Relaxed surfaces of Co2ZnGa4Ge (P2)

Miller indices refer to the conventional cell with roughly a = 6.3 Å, b = 6.2 Å, c = 6.1 Å, beta = 90.8°. A slab's termination, or an adsorbate's site, needn't be the most stable one. Unless it was free, the lattice is the bulk crystal's, which may come from another functional.

A (111) slab (12 Co, 24 Ga, 6 Ge and 6 Zn atoms), relaxed in r2SCAN+rVV10 with the first 16 atoms held:
48
Lattice="8.7452 0 0 4.3763 7.6787 0 0 0 24.0297" pbc="T T F"
Ga 7.01 4.566 10.58
Ga 8.266 6.869 10.651
Co 5.823 6.738 10.815
Ge 8.269 0.188 11.363
Co 5.885 0.089 11.547
Co 7.249 2.394 11.486
Zn 2.255 1.207 11.565
Ga 4.488 5.021 11.601
Ga 4.84 2.264 11.759
Co 2.872 3.464 12.162
Ga 9.215 3.269 12.417
Ga 10.542 5.612 12.428
Ga 6.212 6.594 13.118
Zn 6.608 3.812 13.311
Ga 8.822 7.637 13.332
Ge 7.071 1.037 13.449
Ga 8.231 1.915 7.12
Ga 11.247 7.001 7.214
Co 5.907 1.475 7.328
Ge 3.895 2.729 7.393
Ga 8.582 7.567 7.6
Zn 6.457 3.846 7.689
Ga 9.183 4.766 7.93
Co 2.868 4.822 8.035
Co 1.564 2.623 8.103
Ga 1.858 0.414 8.743
Ga 4.919 5.701 8.652
Co 7.292 5.951 8.697
Ga 6.155 1.373 9.543
Ga 8.691 2.478 9.707
Zn 10.84 6.336 9.729
Ge 2.567 3.604 9.922
Ga 2.526 2.034 14.127
Ga 3.867 4.483 14.221
Co 10.208 4.223 14.439
Co 7.27 7.563 15.009
Co 5.912 5.262 15.058
Ge 8.28 5.359 15.056
Ga 4.842 7.462 15.436
Zn 11.038 6.306 15.55
Ga 8.946 2.548 15.622
Co 7.187 1.006 15.664
Ga 6.183 3.084 15.846
Ga 4.916 0.652 15.963
Ga 2.556 3.636 16.662
Zn 2.32 1.214 16.933
Ga 4.47 5.234 16.961
Ge 7.045 6.197 17.187

A (111) slab (12 Co, 24 Ga, 6 Ge and 6 Zn atoms), relaxed in r2SCAN+rVV10 with the first 16 atoms held:
48
Lattice="8.7452 0 0 4.3763 7.6787 0 0 0 24.041" pbc="T T F"
Ga 6.212 6.594 10.58
Zn 6.608 3.812 10.774
Ga 8.822 7.637 10.794
Ge 7.071 1.037 10.912
Ga 2.692 2.043 11.613
Ga 3.948 4.345 11.684
Co 10.251 4.214 11.848
Ge 8.328 5.343 12.396
Co 7.308 7.549 12.519
Ga 8.916 2.497 12.634
Co 5.944 5.244 12.58
Zn 11.059 6.362 12.598
Ga 4.899 7.419 12.792
Co 7.3 0.94 13.195
Ga 4.898 0.746 13.45
Ga 6.225 3.088 13.461
Ga 6.478 1.142 6.689
Ge 2.656 3.527 6.939
Ga 8.977 3.077 7.352
Zn 10.491 5.851 7.392
Ga 8.227 7.059 8.108
Ga 6.88 4.577 8.176
Co 5.933 6.694 8.363
Ge 8.361 0.211 8.484
Zn 2.198 1.366 8.589
Ga 4.27 5.075 8.618
Co 5.958 0.051 9.046
Co 7.341 2.379 8.965
Ga 4.895 2.264 9.082
Co 2.93 3.456 9.659
Ga 9.322 3.12 9.965
Ga 10.7 5.623 9.996
Ga 10.503 4.169 14.167
Zn 2.347 1.358 14.3
Ga 4.524 5.116 14.375
Ge 7.099 6.257 14.494
Ga 11.347 7.213 15.324
Co 5.875 1.715 15.384
Ga 8.285 1.985 15.456
Co 1.66 2.792 16.049
Co 2.964 4.981 16.005
Ge 3.993 2.866 16.092
Ga 4.648 0.004 16.518
Zn 6.756 3.813 16.45
Ga 9.28 4.905 16.641
Co 7.228 6.198 16.684
Ga 1.937 0.639 16.852
Ga 4.961 5.763 16.987

A (11-1) slab (12 Co, 24 Ga, 6 Ge and 6 Zn atoms), relaxed in r2SCAN+rVV10 with the first 16 atoms held:
48
Lattice="8.7206 0 0 4.2702 7.6318 0 0 0 24.1271" pbc="T T F"
Ge 5.545 3.763 10.613
Ge 2.995 3.817 10.688
Co 4.281 5.83 10.845
Ga 8.7 0.502 11.378
Co 7.274 2.534 11.493
Co 9.987 2.58 11.558
Ga 6.405 6.29 11.584
Zn 10.766 6.319 11.564
Ga 8.597 4.546 11.764
Co 8.53 6.836 12.263
Ga 2.92 1.21 12.489
Ga 5.621 1.203 12.48
Ga 4.214 5.545 13.172
Zn 6.405 3.726 13.405
Ga 10.766 3.675 13.441
Ga 8.561 2.019 13.515
Ge 1.513 1.295 7.132
Ge 7.15 1.406 7.062
Co 8.749 3.014 7.345
Ga 8.659 5.545 7.463
Ga 2.189 3.913 7.636
Zn 6.471 3.909 7.699
Ga 4.323 1.999 7.945
Co 7.335 7.57 7.998
Co 9.938 7.631 8.054
Co 4.244 4.21 8.733
Ga 5.632 6.161 8.688
Ga 11.633 6.206 8.765
Ga 8.716 2.935 9.575
Ga 6.597 1.171 9.749
Zn 2.085 1.199 9.758
Ga 8.576 7.151 9.932
Ge 9.926 6.456 14.168
Ge 7.18 6.489 14.266
Co 4.287 0.779 14.51
Ga 4.268 3.108 14.992
Co 11.555 5.107 15.076
Co 5.526 5.163 15.124
Ga 4.14 7.244 15.348
Zn 2.117 1.261 15.544
Ga 6.321 1.176 15.651
Co 8.519 1.906 15.78
Ga 7.195 3.795 15.949
Ga 9.902 3.736 16.034
Ga 8.512 7.278 16.739
Zn 10.647 6.252 17.092
Ga 6.201 6.52 17.095
Ga 4.135 5.163 17.198

A (110) slab (12 Co, 24 Ga, 6 Ge and 6 Zn atoms), relaxed in r2SCAN+rVV10 with the first 16 atoms held:
48
Lattice="6.1445 0 0 0.084 8.8342 0 0 0 26.8211" pbc="T T F"
Zn 0.042 4.464 11.427
Zn 3.072 0.095 11.476
Ga 5.21 1.859 11.869
Ga 4.059 6.246 11.86
Co 2.143 7.282 12.921
Co 0.97 2.882 12.973
Ga 0.934 0.475 13.243
Ga 2.17 4.883 13.212
Ga 3.072 2.264 13.661
Ga 6.187 6.748 13.729
Ga 4.008 8.411 14.041
Ge 5.292 3.993 14.056
Co 5.174 1.571 14.274
Co 4.086 5.937 14.257
Ge 0.853 2.646 15.393
Ga 2.221 7.048 15.394
Zn 5.813 0.157 7.165
Zn 3.519 4.563 7.184
Ga 4.037 1.93 7.317
Ga 5.323 6.355 7.305
Co 2.252 2.968 8.581
Ga 1.002 4.961 8.619
Ga 2.136 0.556 8.682
Co 0.96 7.412 8.654
Ga 3.175 6.732 8.824
Ga 0.025 2.379 8.879
Ga 4.093 4.013 9.735
Ge 5.221 8.393 9.683
Co 4.097 1.576 9.889
Co 5.246 6.061 9.932
Ga 2.082 2.556 10.907
Ge 1.107 6.906 10.9
Zn 6.041 0.195 16.109
Zn 3.108 4.653 16.13
Ga 4.022 1.957 16.236
Ga 5.23 6.306 16.233
Co 2.113 2.729 17.34
Co 0.987 7.197 17.379
Ga 2.213 0.272 17.578
Ga 0.838 4.669 17.566
Co 4.161 1.34 18.448
Ga 4.047 3.778 18.51
Co 5.137 5.832 18.483
Ga 2.966 6.531 18.513
Ge 5.249 8.155 18.52
Ga 0.133 2.23 18.605
Ga 2.392 1.838 19.846
Ge 0.79 6.234 19.794

A (010) slab (16 Co, 32 Ga, 8 Ge and 8 Zn atoms), relaxed in r2SCAN+rVV10 with the first 24 atoms held:
64
Lattice="6.1445 0 0 0.168 12.541 0 0 0 26.4657" pbc="T T F"
Ga 3.072 0 11.706
Co 0.97 0.924 11.654
Zn 0.042 3.135 11.671
Co 5.258 5.347 11.654
Ga 3.156 6.27 11.706
Co 1.054 7.194 11.654
Zn 0.126 9.406 11.671
Co 5.342 11.617 11.654
Ge 5.292 0.949 13.204
Ga 2.17 2.176 13.233
Ga 4.059 4.095 13.233
Ge 0.937 5.322 13.204
Ge 5.376 7.219 13.204
Ga 2.254 8.446 13.233
Ga 4.143 10.365 13.233
Ge 1.021 11.592 13.204
Co 4.086 2.187 14.716
Co 2.143 4.083 14.716
Co 4.17 8.458 14.716
Co 2.227 10.354 14.716
Zn 3.072 0 14.851
Ga 0.042 3.135 14.913
Zn 3.156 6.27 14.851
Ga 0.126 9.406 14.913
Ga 3.546 3.671 6.929
Ga 2.766 8.87 6.929
Ga 0.052 3.147 8.3
Zn 3.156 6.27 8.257
Ga 6.26 9.394 8.3
Zn 3.072 0 8.495
Co 4.072 2.267 8.653
Co 2.161 4.038 8.658
Co 4.152 8.503 8.658
Co 2.241 10.274 8.653
Ga 2.098 2.094 9.941
Ga 4.214 10.447 9.941
Ga 4.107 4.19 9.995
Ga 2.206 8.351 9.995
Ga 5.241 0.976 10.092
Ga 0.988 5.307 10.089
Ga 5.325 7.234 10.089
Ga 1.072 11.565 10.092
Ga 2.142 2.036 16.114
Ga 4.171 10.505 16.114
Ga 3.939 4.096 16.395
Ga 1.034 5.244 16.407
Ga 5.279 7.297 16.407
Ga 2.374 8.445 16.395
Ga 5.133 0.989 16.484
Ga 1.18 11.552 16.484
Co 0.962 0.979 17.844
Co 5.254 5.409 17.822
Co 1.058 7.132 17.822
Co 5.351 11.562 17.844
Ga 3.156 6.27 18.217
Zn 5.615 3.045 18.255
Zn 0.698 9.496 18.255
Ga 3.072 0 18.434
Ga 2.138 2.865 18.581
Ga 4.174 9.676 18.581
Ge 0.976 5.12 19.212
Ge 5.337 7.421 19.212
Ge 5.274 0.868 19.588
Ge 1.038 11.673 19.588
